Relaxed point defects in CuGaZnSO6 (Cc)

Each is one defect in a periodic cell, named by the atoms that it adds and removes. Nearby atoms may have rearranged, and its site needn't be the most stable one. Unless it was free, the lattice is the bulk crystal's, which may come from another functional.

Cu in place of one O atom (Cu7Ga6O35S6Zn6, charge +1), loosely relaxed in r2SCAN:
60
Lattice="1.376 -8.5638 5.5171 1.376 8.5638 5.5171 -10.9984 0 5.6454" pbc="T T T"
Cu -0.693 -0.091 1.18
Ga -1.155 2.69 2.605
O -1.934 -1.579 4.068
Cu -1.866 0.22 4.168
O -1.843 2.081 4.229
O -4.91 2.389 4.307
Cu -0.03 2.227 4.669
Zn 0.871 -5.955 5.005
O -2.094 -4.286 5.353
Zn -3.354 2.624 5.427
Ga -2.114 -2.409 5.64
O 0.974 -4.047 5.669
O -3.273 4.557 5.813
O -0.398 -2.207 6.471
O 0.668 6.65 6.647
O 0.583 -6.832 6.71
S 0.639 -3.199 6.812
O -3.374 -1.884 6.779
Cu -3.229 -0.066 6.95
O -4.816 6.056 6.928
O -3.003 1.743 7.044
S -3.546 5.31 7.047
S -7.568 -3.404 7.084
O -8.816 -2.597 7.092
O -6.461 -2.486 7.265
O -2.497 6.274 7.317
O 1.771 -2.499 7.355
O -0.005 -4.066 7.905
Zn -0.607 6.104 7.902
Zn -4.623 -2.569 8.01
O -3.709 4.385 8.21
O -7.668 -4.327 8.263
O -4.598 -4.541 8.415
O -0.67 4.16 8.428
Ga -7.498 -6.205 8.535
Ga -3.477 2.531 8.593
O -9.139 3.898 8.802
O -4.861 1.881 9.502
O -8.794 -6.762 9.641
O -5.882 -6.245 9.551
S -4.719 -5.335 9.632
Cu -4.707 0.055 9.633
O -4.558 -1.759 9.722
O -1.956 2.587 9.737
S -0.71 3.385 9.665
O 0.418 2.476 9.763
O -8.532 6.714 9.837
O -7.933 2.256 10.138
S -9.114 3.122 10.076
O -4.916 -4.478 10.84
Zn -6.067 2.451 10.834
Ga -4.925 -2.597 11.254
O -9.091 4.085 11.254
O -6.07 4.401 11.356
Ga -8.917 5.973 11.419
O -6.315 -2.126 12.275
Cu -6.152 -0.289 12.427
O -5.922 1.526 12.488
Zn -7.332 -2.787 13.711
Cu -7.335 -0.033 15.273

Cu in place of one O atom (Cu7Ga6O35S6Zn6, charge -1), loosely relaxed in r2SCAN:
60
Lattice="1.376 -8.5638 5.5171 1.376 8.5638 5.5171 -10.9984 0 5.6454" pbc="T T T"
Cu -1.001 -0.268 1.103
Ga -0.752 1.866 2.912
O -2.349 1.747 3.879
Cu -2.122 -0.049 4.203
O -1.691 -1.832 4.269
O -5.332 2.411 4.794
Zn 0.644 -6.142 5.18
Zn -3.336 2.519 5.234
O -2.254 -4.509 5.38
O 0.886 -4.216 5.693
Ga -1.972 -2.675 5.824
O -3.411 4.493 5.776
O 0.061 -7.057 6.692
O 0.668 6.489 6.695
O -8.592 -2.184 6.769
O -3.311 -1.98 6.792
Cu -3.245 -0.138 6.852
O -4.73 6.152 6.942
S 0.742 -3.592 7.021
S -7.473 -3.133 7.008
O -0.532 -2.79 7.03
O -3.197 1.691 6.954
S -3.534 5.269 7.01
O -2.387 6.122 7.249
O -6.339 -2.318 7.405
O 0.661 -4.575 8.099
Zn -4.488 -2.565 8.121
Zn -0.522 5.988 8.054
O -7.898 -4.005 8.159
O -3.767 4.372 8.184
Ga -7.725 -5.867 8.518
Ga -3.612 2.496 8.493
O -0.83 4.052 8.452
O -4.589 -4.491 8.673
O -7.951 4.33 8.767
Cu -9.716 1.355 9.396
O -9.087 -6.514 9.474
O -5.018 1.961 9.458
O -6.233 -5.937 9.71
Cu -4.772 0.157 9.661
O 0.255 2.304 9.681
O -2.125 2.439 9.686
S -0.86 3.22 9.655
O -4.442 -1.631 9.774
S -8.834 3.6 9.77
O -8.793 6.996 9.772
S -4.963 -5.196 9.904
O -8.042 2.284 10.064
Zn -6.19 2.682 10.763
O -5.221 -4.227 11.016
O -8.667 4.302 11.154
Ga -4.881 -2.383 11.334
O -5.795 4.621 11.347
Ga -8.881 6.152 11.353
O -6.243 -1.723 12.278
Cu -6.098 0.094 12.417
O -5.921 1.903 12.49
O -9.17 -2.642 12.897
Zn -7.314 -2.507 13.624
Cu -7.552 0.231 15.148

Cu in place of one Zn atom (Cu7Ga6O36S6Zn5, charge -1), loosely relaxed in r2SCAN:
60
Lattice="1.376 -8.5638 5.5171 1.376 8.5638 5.5171 -10.9984 0 5.6454" pbc="T T T"
Cu -0.583 -0.086 1.285
Ga -0.747 2.512 2.938
O -2.196 1.928 3.823
Cu -2.029 0.111 4.014
O -1.839 -1.697 4.144
O 0.691 2.461 4.139
O -5.209 2.376 4.602
Zn 0.804 -6.015 5.189
Zn -3.307 2.567 5.196
O -2.367 -4.338 5.411
O 0.789 -4.056 5.683
Ga -2.149 -2.471 5.724
O -3.341 4.532 5.683
O -3.492 -1.902 6.75
O 0.629 6.66 6.663
O -0.582 -2.417 6.807
O 0.986 -6.84 6.888
S 0.614 -3.293 6.921
Cu -3.305 -0.071 6.866
O -2.994 1.737 6.875
S -3.485 5.295 6.926
O -8.899 -2.437 7.032
S -7.65 -3.268 7.095
O 1.75 -2.441 7.207
O -2.352 6.174 7.157
O -6.553 -2.331 7.35
Zn -4.713 -2.577 8.027
Zn -0.532 5.999 7.973
O 0.346 -4.198 8.08
O -3.652 4.388 8.098
O -7.826 -4.119 8.34
Ga -3.524 2.502 8.415
O -0.565 4.062 8.528
Ga -7.65 -5.977 8.575
O -4.701 -4.513 8.61
O -8.863 4.015 8.627
O -5.036 1.884 9.125
Cu -4.747 0.084 9.424
O -9.046 -6.638 9.496
O -4.484 -1.708 9.705
O -2.054 2.52 9.652
O -6.179 -6 9.825
S -0.803 3.308 9.759
O -8.658 6.85 9.784
S -4.911 -5.244 9.863
S -9.029 3.255 9.886
O 0.279 2.383 10.044
O -7.951 2.379 10.183
Cu -5.482 1.94 10.917
O -5.031 -4.308 11.023
O -9.29 4.21 11.027
Ga -4.883 -2.428 11.286
Ga -8.982 6.04 11.348
O -6.113 4.496 11.436
O -6.26 -1.925 12.302
O -3.322 -2.418 12.394
Cu -6.043 -0.113 12.558
O -5.681 1.659 12.711
Zn -7.382 -2.632 13.639
Cu -7.472 0.098 15.17

Cu in place of one Ga atom (Cu7Ga5O36S6Zn6, charge -2), loosely relaxed in r2SCAN:
60
Lattice="1.376 -8.5638 5.5171 1.376 8.5638 5.5171 -10.9984 0 5.6454" pbc="T T T"
Cu -0.35 -0.137 1.207
O 0.143 1.602 1.305
Cu -1.178 1.813 2.572
O -2.645 1.801 3.671
Cu -2.266 0.057 4.004
O -1.891 -1.736 4.161
O 0.761 2.644 4.199
O -5.368 2.396 4.822
Zn -3.308 2.465 5.227
Zn 0.9 -5.988 5.358
O -2.402 -4.36 5.418
O 0.692 -4.013 5.563
Ga -2.078 -2.505 5.755
O -3.412 4.444 5.781
O 0.686 6.599 6.659
O -8.702 -2.342 6.79
O -0.539 -2.346 6.795
O -3.448 -1.943 6.777
S 0.663 -3.272 6.854
Cu -3.333 -0.109 6.868
S -7.541 -3.232 7.004
O -3.169 1.709 6.971
S -3.489 5.243 6.998
O -4.694 6.113 6.952
O -2.332 6.093 7.185
O -6.421 -2.38 7.371
O 0.549 -4.126 8
Zn -0.459 5.99 7.995
Zn -4.569 -2.595 8.123
O -7.887 -4.125 8.155
O -3.669 4.375 8.209
Ga -7.736 -5.998 8.529
Ga -3.494 2.506 8.527
O -0.502 4.034 8.559
O -4.682 -4.517 8.703
O -8.625 4.083 8.691
O -4.843 1.932 9.545
O -1.965 2.443 9.647
Cu -4.681 0.115 9.693
O -8.747 6.907 9.703
O -6.275 -5.996 9.767
O -4.477 -1.694 9.798
S -0.738 3.278 9.793
S -5.015 -5.234 9.941
S -8.968 3.281 9.892
O -7.88 2.299 10.118
O 0.349 2.387 10.117
Zn -6.092 2.584 10.81
O -5.275 -4.268 11.06
O -8.925 4.212 11.11
O -5.876 4.545 11.32
Ga -8.953 6.073 11.269
Ga -4.883 -2.44 11.374
O -6.19 -1.848 12.419
Cu -6.053 -0.029 12.513
O -5.831 1.782 12.525
O -9.163 -2.375 12.57
Zn -7.502 -2.627 13.581
O -7.787 1.992 14.93
Cu -7.595 0.162 15.146

Cu in place of one Ga atom (Cu7Ga5O36S6Zn6, charge -1, atomic moments summing to 1 μB), loosely relaxed in r2SCAN:
60
Lattice="1.376 -8.5638 5.5171 1.376 8.5638 5.5171 -10.9984 0 5.6454" pbc="T T T"
Cu -0.326 -0.051 1.288
O 0.101 1.695 1.253
Cu -0.858 2.134 2.766
O -2.319 1.887 3.851
Cu -2.093 0.115 4.043
O -1.904 -1.695 4.173
O 0.707 2.572 4.154
O -5.306 2.369 4.746
Zn 0.9 -5.967 5.228
Zn -3.32 2.512 5.25
O -2.403 -4.343 5.419
O 0.693 -4.008 5.505
Ga -2.112 -2.486 5.76
O -3.4 4.473 5.761
S 0.627 -3.34 6.828
O -8.735 -2.372 6.767
O -0.565 -2.416 6.813
O -3.463 -1.92 6.794
O 0.759 6.682 6.8
Cu -3.346 -0.096 6.918
O -4.67 6.145 6.938
S -7.573 -3.266 6.966
O -3.175 1.715 6.973
S -3.474 5.264 6.985
O -2.306 6.103 7.173
O -6.445 -2.422 7.314
O 0.465 -4.284 7.916
Zn -0.473 5.976 8.024
O -7.91 -4.158 8.122
Zn -4.617 -2.586 8.111
O -3.66 4.391 8.189
Ga -7.688 -6.018 8.504
Ga -3.513 2.52 8.524
O -0.491 4.034 8.563
O -4.656 -4.516 8.674
O -8.704 4.06 8.699
O -4.885 1.93 9.501
O -1.983 2.466 9.649
O -6.234 -6.001 9.746
Cu -4.719 0.111 9.657
O -8.859 6.882 9.74
O -4.535 -1.698 9.79
S -0.752 3.288 9.799
S -4.965 -5.249 9.907
S -9.035 3.267 9.896
O 0.326 2.383 10.135
O -7.952 2.308 10.166
Zn -6.113 2.55 10.791
O -5.191 -4.299 11.043
O -9.118 4.192 11.106
O -5.942 4.508 11.277
Ga -9.008 6.05 11.311
Ga -4.871 -2.453 11.375
O -6.181 -1.882 12.436
Cu -6.04 -0.06 12.508
O -5.817 1.748 12.499
O -9.204 -2.474 12.658
Zn -7.485 -2.625 13.598
O -7.749 1.951 14.887
Cu -7.599 0.133 15.129

Zn in place of one O atom (Cu6Ga6O35S6Zn7, charge +2), loosely relaxed in r2SCAN:
60
Lattice="1.376 -8.5638 5.5171 1.376 8.5638 5.5171 -10.9984 0 5.6454" pbc="T T T"
Cu -0.427 -0.084 1.237
Ga -0.716 2.332 2.796
Zn -3.266 1.674 3.267
Cu -1.554 0.155 3.548
O -1.628 -1.582 4.128
O 0.549 2.425 4.191
Zn 0.972 -5.891 5.095
O -2.277 -4.204 5.406
O 0.85 -4.004 5.748
Ga -2.071 -2.329 5.704
Zn -3.709 2.909 5.788
O -3.212 4.742 5.944
O -3.496 -1.72 6.604
O 1.245 -6.86 6.74
O 0.665 6.676 6.702
O -0.612 -2.448 6.905
Cu -3.349 0.066 6.904
S -7.605 -3.414 7.031
S 0.539 -3.374 7.034
O -4.813 6.193 7.015
O -8.908 -2.707 7.087
O -6.546 -2.428 7.146
O -3.102 1.855 7.144
S -3.548 5.45 7.209
O 1.642 -2.614 7.574
O -2.495 6.37 7.587
Zn -4.718 -2.338 7.899
O 0.098 -4.43 8.032
Zn -0.515 6.001 8
O -7.565 -4.305 8.241
O -4.512 -4.381 8.307
O -3.793 4.454 8.296
Ga -7.511 -6.182 8.491
O -0.638 4.089 8.511
O -8.914 3.911 8.688
Ga -3.484 2.607 8.764
O -5.749 -6.156 9.411
S -4.673 -5.176 9.497
O -4.929 1.914 9.532
O -8.755 -6.722 9.636
Cu -4.732 0.093 9.632
O -3.378 -6.018 9.695
O -4.531 -1.718 9.686
O -1.943 2.535 9.821
S -0.723 3.395 9.8
O -8.559 6.747 9.836
S -9.158 3.187 9.932
O 0.417 2.536 10.047
O -8.111 2.225 10.228
O -4.791 -4.406 10.754
Zn -6.219 2.42 10.812
O -9.342 4.116 11.087
Ga -4.891 -2.469 11.264
O -6.127 4.369 11.316
Ga -8.988 5.96 11.384
O -6.352 -2.111 12.223
Cu -6.179 -0.28 12.406
O -5.918 1.524 12.468
Zn -7.403 -2.694 13.677
Cu -7.311 0.003 15.284

Zn in place of one O atom (Cu6Ga6O35S6Zn7, charge -4), loosely relaxed in r2SCAN:
60
Lattice="1.376 -8.5638 5.5171 1.376 8.5638 5.5171 -10.9984 0 5.6454" pbc="T T T"
O -0.562 1.638 1.507
Cu -1.356 -0.172 1.801
Ga -1.043 1.77 3.335
Zn -3.194 0.119 3.367
O -0.798 -2.505 4.229
Cu -1.009 -0.474 4.251
O -5.506 2.419 4.749
Zn -3.023 2.157 4.87
O -2.714 -4.295 5.122
Zn 0.76 -5.92 5.474
Ga -1.95 -2.399 5.662
Cu -2.951 -0.187 5.83
O -3.522 4.55 5.763
O 1.104 -4.032 5.979
O 0.516 6.613 6.449
O -8.754 -2.209 6.727
O -3.44 -2.029 6.686
O -3.29 1.598 6.74
S -3.58 5.224 7.036
S -7.614 -3.084 7.075
O -0.703 -2.845 7.097
O -4.79 6.145 7.081
S 0.706 -3.311 7.209
O 1.587 -2.102 7.273
O -2.425 6.041 7.35
O -6.55 -2.257 7.604
O -8.114 -4.018 8.14
Zn -4.477 -2.502 8.106
Zn -0.375 6.074 8.075
O -3.832 4.263 8.168
Ga -3.474 2.381 8.306
O -0.685 3.992 8.296
O 0.846 -4.093 8.408
O -8.562 4.272 8.482
Ga -7.854 -5.857 8.584
O -4.886 -4.415 8.736
O -1.917 2.287 9.424
O -9.236 -6.476 9.533
O -4.699 1.945 9.578
O -9.87 2.524 9.591
S -0.855 3.336 9.598
S -8.747 3.413 9.669
O -8.631 7.054 9.685
O -4.466 -1.66 9.826
Cu -4.649 0.147 9.805
O -6.469 -5.829 9.869
O -7.513 2.629 9.855
S -5.125 -5.166 9.974
O 0.347 2.63 10.023
Zn -5.819 2.777 10.834
O -8.878 4.304 10.89
O -5.29 -4.215 11.13
Ga -9.036 6.175 11.205
Ga -4.875 -2.393 11.411
O -5.795 4.714 11.42
O -6.283 -1.692 12.284
Cu -6.121 0.125 12.439
O -5.945 1.943 12.559
Zn -7.567 -2.386 13.517
Cu -7.567 0.28 15.115

Zn in place of one O atom (Cu6Ga6O35S6Zn7, charge +1, atomic moments summing to 0.8 μB), loosely relaxed in r2SCAN:
60
Lattice="1.376 -8.5638 5.5171 1.376 8.5638 5.5171 -10.9984 0 5.6454" pbc="T T T"
Cu -0.822 -0.07 1.266
Zn -3.221 0.07 2.047
Ga -1.067 2.387 3.244
O 0.744 2.362 3.977
O -1.794 -1.476 4.246
Cu -2.093 0.406 4.286
Zn -2.964 2.589 5.143
O -2.308 -4.265 5.332
Zn 0.917 -5.952 5.396
Ga -2.123 -2.417 5.77
O -2.992 4.555 5.791
O 0.854 -4.038 5.929
O -3.542 -1.758 6.652
Cu -3.375 0.06 6.74
O 0.638 6.678 6.675
O -3.242 1.856 6.885
O -0.675 -2.489 6.984
S -3.365 5.343 6.96
O 0.536 -6.849 7.058
O -8.99 -2.689 7.105
S -7.663 -3.361 7.158
S 0.542 -3.333 7.179
O -6.651 -2.336 7.345
O -2.309 6.31 7.319
O 1.617 -2.444 7.58
Zn -4.747 -2.382 7.972
O -3.623 4.472 8.149
Zn -0.389 6.075 8.133
O 0.222 -4.285 8.281
O -4.599 -4.345 8.371
O -7.704 -4.244 8.368
Ga -3.488 2.603 8.505
O -0.433 4.158 8.471
O -8.829 4.018 8.58
Ga -7.517 -6.112 8.688
O -5.758 -6.155 9.467
O -1.859 2.527 9.53
S -4.634 -5.189 9.563
O -4.77 2.027 9.613
O -3.398 -5.947 9.716
O -4.634 -1.615 9.708
Cu -4.715 0.199 9.691
S -0.657 3.379 9.697
S -9.07 3.232 9.792
O -8.618 6.837 9.839
O -8.69 -6.638 9.953
O 0.469 2.519 9.996
O -7.94 2.381 10.12
O -4.87 -4.374 10.8
Zn -6.088 2.495 10.895
O -9.377 4.145 10.952
Ga -4.862 -2.518 11.237
Ga -9.018 5.96 11.348
O -6.066 4.432 11.453
O -3.216 -2.433 12.235
O -6.178 -2.007 12.339
Cu -6.143 -0.173 12.493
O -6.115 1.643 12.608
Zn -7.41 -2.592 13.648
Cu -7.318 0.09 15.431

Zn in place of one Cu atom (Cu5Ga6O36S6Zn7, charge +1), loosely relaxed in r2SCAN:
60
Lattice="1.376 -8.5638 5.5171 1.376 8.5638 5.5171 -10.9984 0 5.6454" pbc="T T T"
Zn -0.651 -0.078 1.417
Ga -0.794 2.584 2.969
O -2.144 1.9 3.913
Cu -1.956 0.089 4.016
O 0.765 2.444 4.028
O -1.755 -1.707 4.121
O -5.148 2.385 4.496
Zn 0.84 -5.925 5.192
Zn -3.327 2.532 5.258
O -2.291 -4.342 5.363
O 0.837 -4.03 5.739
Ga -2.134 -2.475 5.703
O -3.286 4.487 5.73
O -3.522 -1.919 6.673
O -0.6 -2.425 6.837
O 0.677 6.684 6.766
O 0.875 -6.847 6.912
Cu -3.35 -0.105 6.861
O -3.122 1.697 6.947
O -4.689 6.085 6.886
S 0.627 -3.241 6.957
O -8.884 -2.468 6.974
S -3.465 5.258 6.961
S -7.648 -3.302 7.06
O 1.733 -2.352 7.232
O -2.344 6.161 7.194
O -6.537 -2.411 7.31
Zn -4.66 -2.567 8.029
Zn -0.57 5.892 8.007
O 0.405 -4.148 8.137
O -3.628 4.364 8.149
O -7.856 -4.205 8.234
O -4.716 -4.511 8.538
Ga -3.497 2.494 8.504
O -0.497 3.986 8.486
Ga -7.625 -6.064 8.567
O -8.827 4.099 8.62
O -4.876 1.924 9.483
O -8.955 -6.655 9.615
Cu -4.712 0.1 9.632
O -6.115 -6.094 9.707
O -4.513 -1.709 9.716
O -1.973 2.466 9.658
S -0.733 3.266 9.745
S -4.881 -5.273 9.776
S -9.018 3.291 9.821
O -8.777 6.858 9.808
O 0.359 2.357 10.049
O -7.903 2.414 10.09
Zn -6.021 2.555 10.823
O -5.051 -4.367 10.955
O -9.28 4.169 11.02
Ga -4.853 -2.502 11.28
O -6.117 4.499 11.338
Ga -9.005 5.999 11.351
O -6.205 -1.92 12.295
Cu -6.079 -0.1 12.419
O -5.936 1.708 12.518
Zn -7.393 -2.522 13.603
Cu -7.498 0.097 15.263

Zn in place of one Ga atom (Cu6Ga5O36S6Zn7, charge -1), loosely relaxed in r2SCAN:
60
Lattice="1.376 -8.5638 5.5171 1.376 8.5638 5.5171 -10.9984 0 5.6454" pbc="T T T"
Cu -0.533 -0.129 1.186
O -0.192 1.63 1.291
Zn -0.777 2.378 2.911
O -2.302 1.848 3.862
Cu -2.069 0.07 4.063
O -1.775 -1.731 4.158
O 0.811 2.506 4.163
O -5.239 2.397 4.632
Zn 0.864 -5.99 5.236
Zn -3.295 2.506 5.253
O -2.337 -4.364 5.394
O 0.765 -4.021 5.649
Ga -2.094 -2.501 5.735
O -3.365 4.474 5.807
O 0.598 6.609 6.607
O -3.491 -1.941 6.712
S 0.636 -3.286 6.921
O -8.825 -2.428 6.928
O -0.587 -2.42 6.854
Cu -3.355 -0.115 6.866
S -7.601 -3.255 7.048
O -3.188 1.697 6.972
S -3.523 5.256 7.03
O -4.748 6.092 6.951
O 1.764 -2.374 7.111
O -6.499 -2.355 7.344
O -2.405 6.149 7.267
Zn -0.522 6.008 7.981
O 0.482 -4.172 8.07
Zn -4.635 -2.57 8.058
O -7.825 -4.167 8.211
O -3.717 4.367 8.221
Ga -7.657 -6.041 8.538
Ga -3.507 2.5 8.528
O -0.602 4.055 8.498
O -4.726 -4.508 8.612
O -8.739 4.064 8.637
O -4.855 1.908 9.531
O -6.189 -6.062 9.749
Cu -4.692 0.089 9.669
O -1.984 2.454 9.662
S -0.757 3.293 9.739
O -8.642 6.88 9.748
O -4.489 -1.72 9.753
S -4.945 -5.259 9.852
S -8.962 3.277 9.862
O 0.361 2.41 9.983
O -7.842 2.365 10.097
Zn -6.036 2.585 10.825
O -5.158 -4.331 11.009
O -9.072 4.2 11.053
Ga -4.893 -2.478 11.323
O -5.989 4.543 11.339
Ga -8.987 6.066 11.303
O -6.252 -1.885 12.312
Cu -6.072 -0.066 12.445
O -5.818 1.74 12.515
Zn -7.456 -2.586 13.598
O -7.714 1.944 14.938
Cu -7.519 0.123 15.14

Ga in place of one O atom (Cu6Ga7O35S6Zn6, charge +1), loosely relaxed in r2SCAN:
60
Lattice="1.376 -8.5638 5.5171 1.376 8.5638 5.5171 -10.9984 0 5.6454" pbc="T T T"
Cu -0.454 0.028 1.49
O -0.352 1.844 1.534
Ga -0.449 2.681 3.127
Ga 0.611 -1.246 3.524
O -1.56 -1.653 4.218
Cu -1.638 0.204 4.315
O -1.588 2.036 4.355
Zn 0.867 -5.9 5.305
Zn -3.136 2.667 5.302
O -2.359 -4.274 5.416
O 0.769 -3.952 5.796
Ga -2.089 -2.44 5.786
O -3.091 4.602 5.842
O -3.532 -1.8 6.609
Cu -3.385 0.008 6.831
S -7.647 -3.392 6.957
S 0.625 -3.186 7.041
O -8.937 -2.63 7.011
O -6.559 -2.439 7.03
O -0.609 -2.355 6.966
O -3.253 1.808 6.996
S -3.517 5.34 7.031
O 0.854 6.721 7.094
O 1.746 -2.305 7.273
O -2.501 6.321 7.428
Zn -4.745 -2.469 7.902
Zn -0.698 6.049 8.05
O -7.64 -4.242 8.186
O 0.427 -4.093 8.217
O -3.789 4.431 8.182
O -4.544 -4.417 8.347
O -0.553 4.127 8.536
Ga -7.549 -6.112 8.564
Ga -3.6 2.565 8.583
O -8.649 4.184 8.661
O -5.806 -6.202 9.371
S -4.681 -5.247 9.541
O -4.985 1.964 9.547
O -4.714 -1.683 9.629
Cu -4.856 0.134 9.625
O -1.992 2.544 9.66
S -9.28 3.358 9.722
O -8.769 -6.548 9.811
O -3.473 -6.019 9.795
S -0.765 3.364 9.774
O -8.887 6.93 9.894
O 0.363 2.491 10.06
O -8.338 2.314 10.167
O -5.002 -4.411 10.747
Zn -6.38 2.427 10.748
O -9.623 4.248 10.926
Ga -4.933 -2.555 11.177
O -6.246 4.386 11.248
Ga -9.094 6.002 11.403
O -3.375 -2.459 12.286
O -6.249 -1.992 12.252
Cu -6.21 -0.163 12.356
O -6.217 1.646 12.484
Zn -7.369 -2.44 13.684
Cu -7.467 0.187 15.424

Ga in place of one O atom (Cu6Ga7O35S6Zn6, charge -1), loosely relaxed in r2SCAN:
60
Lattice="1.376 -8.5638 5.5171 1.376 8.5638 5.5171 -10.9984 0 5.6454" pbc="T T T"
Cu -0.674 -0.08 1.444
Ga -1.203 2.74 3.001
O -2.303 1.613 3.961
Cu -1.983 -0.149 4.09
O 0.77 2.526 4.108
O -1.663 -1.929 4.195
O -5.328 2.322 4.67
Zn -3.392 2.317 5.278
Zn 0.813 -5.989 5.388
O -2.302 -4.498 5.438
O 0.795 -3.991 5.499
Ga -1.958 -2.645 5.8
O -3.331 4.318 5.751
S 0.925 -3.193 6.772
O -8.762 -2.329 6.774
O -3.36 -2.069 6.773
O 0.714 6.642 6.761
O -0.463 -2.485 6.921
Cu -3.278 -0.241 6.912
O -4.608 6.035 6.863
S -7.584 -3.199 6.973
O -3.219 1.579 7.019
S -3.439 5.133 6.964
O 0.74 -6.827 7.065
O -2.267 5.961 7.167
O -6.457 -2.34 7.303
Zn -0.434 5.842 8.01
O -7.89 -4.077 8.15
Zn -4.613 -2.604 8.059
O -3.677 4.276 8.168
Ga -7.773 -5.936 8.545
O -0.593 3.909 8.532
O -4.677 -4.536 8.635
Ga -3.51 2.415 8.566
O -9.054 4.267 8.56
Ga 0.403 -3.405 9.288
O -9.1 -6.53 9.572
O -4.884 1.893 9.58
O -6.258 -6.01 9.713
Cu -4.746 0.071 9.705
O -1.998 2.348 9.709
S -9.058 3.383 9.737
O -8.764 6.971 9.719
O -4.526 -1.74 9.754
O -7.838 2.575 9.779
S -0.749 3.158 9.782
S -4.979 -5.274 9.863
O 0.355 2.255 10.016
Zn -6.144 2.63 10.776
O -5.169 -4.341 11.021
O -9.083 4.234 11
Ga -4.834 -2.495 11.345
O -5.945 4.57 11.289
Ga -9.021 6.109 11.266
O -9.03 -2.13 12.177
O -6.013 -1.816 12.484
Cu -6.024 0.011 12.48
O -6.048 1.833 12.498
Zn -7.545 -2.334 13.488
Cu -7.572 0.213 15.198

Ga in place of one O atom (Cu6Ga7O35S6Zn6, charge -3), loosely relaxed in r2SCAN:
60
Lattice="1.376 -8.5638 5.5171 1.376 8.5638 5.5171 -10.9984 0 5.6454" pbc="T T T"
Cu -0.665 -0.147 1.339
O -0.322 1.683 1.461
Ga -1.023 1.877 3.208
Ga -3.239 0.611 3.325
Cu -1.21 -0.41 3.971
O -0.928 -2.356 4.128
O 0.891 2.54 4.112
O -5.45 2.474 4.81
Zn -2.964 2.445 5.039
O -2.618 -4.274 5.215
Zn 0.765 -5.924 5.4
Ga -1.999 -2.347 5.622
Cu -3.031 -0.066 5.721
O 0.947 -4.001 5.822
O -3.335 4.567 5.796
O 0.54 6.575 6.508
O -3.446 -1.904 6.637
O -8.748 -2.238 6.773
O -3.158 1.655 6.824
O -0.686 -2.663 7.019
O -4.68 6.185 7.001
S 0.642 -3.334 7.108
S -7.609 -3.147 7.063
S -3.496 5.256 7.063
O 1.651 -2.256 7.291
O -2.351 6.076 7.433
O -6.507 -2.342 7.539
Zn -0.393 5.826 7.99
O -8.09 -4.066 8.147
Zn -4.438 -2.476 8.075
O 0.64 -4.244 8.23
O -3.806 4.31 8.18
Ga -3.51 2.399 8.377
O -0.663 3.842 8.39
Ga -7.81 -5.901 8.596
O -8.672 4.147 8.597
O -4.807 -4.395 8.742
O -9.211 -6.526 9.514
O -4.864 1.958 9.502
O -2.045 2.332 9.633
S -0.881 3.266 9.73
O -8.655 6.985 9.697
O -6.403 -5.828 9.849
O -4.462 -1.637 9.798
Cu -4.724 0.16 9.752
S -8.909 3.345 9.81
S -5.077 -5.137 9.979
O -7.75 2.475 10.047
O 0.264 2.475 10.162
Zn -5.945 2.697 10.846
O -9.004 4.274 11.002
O -5.287 -4.174 11.121
Ga -8.989 6.152 11.245
Ga -4.836 -2.369 11.39
O -5.882 4.65 11.379
O -6.212 -1.746 12.361
Cu -6.078 0.072 12.505
O -5.905 1.887 12.578
Zn -7.505 -2.498 13.54
Cu -7.581 0.222 15.163

Ga in place of one O atom (Cu6Ga7O35S6Zn6, charge -2, atomic moments summing to 0.7 μB), loosely relaxed in r2SCAN:
60
Lattice="1.376 -8.5638 5.5171 1.376 8.5638 5.5171 -10.9984 0 5.6454" pbc="T T T"
Cu -0.73 -0.155 1.431
O -0.581 1.674 1.562
Ga -1.051 1.917 3.371
Ga -3.306 0.544 3.505
Cu -1.182 -0.356 4.066
O 0.912 2.468 4.077
O -1.094 -2.267 4.27
O -5.298 2.642 4.773
Zn -3.012 2.667 4.934
O -2.598 -4.467 5.27
Zn 0.786 -6.002 5.442
O -3.271 4.662 5.738
Ga -2.016 -2.662 5.76
O 0.859 -4.072 5.898
Cu -3.154 -0.022 5.977
O -3.456 -1.908 6.537
O 0.603 6.57 6.642
O -3.101 1.779 6.697
O -8.758 -2.289 6.764
O -4.681 6.218 6.942
S -7.584 -3.154 7.028
S -3.484 5.318 7.02
S 0.625 -3.407 7.197
O -0.747 -2.787 7.163
O 1.597 -2.297 7.317
O -6.491 -2.29 7.429
O -2.357 6.141 7.439
Zn -4.511 -2.401 8.004
O -3.793 4.333 8.104
Zn -0.428 5.87 8.071
O -7.973 -4.049 8.168
O 0.692 -4.293 8.333
Ga -3.5 2.434 8.291
O -0.607 3.884 8.422
Ga -7.753 -5.898 8.592
O -4.735 -4.336 8.641
O -8.722 4.145 8.572
O -4.833 1.996 9.431
O -1.99 2.253 9.493
O -9.08 -6.517 9.621
O -6.234 -5.888 9.727
O -4.458 -1.595 9.743
Cu -4.688 0.199 9.666
S -0.832 3.165 9.685
O -8.713 6.967 9.723
S -8.923 3.329 9.779
S -4.998 -5.066 9.887
O -7.739 2.496 10.004
O 0.318 2.369 10.069
Zn -5.94 2.675 10.801
O -5.322 -4.108 11.001
O -9.064 4.241 10.982
Ga -4.858 -2.315 11.342
Ga -9.014 6.107 11.265
O -5.874 4.622 11.357
O -6.235 -1.75 12.347
Cu -6.127 0.068 12.49
O -5.972 1.882 12.542
Zn -7.521 -2.49 13.55
Cu -7.525 0.217 15.207
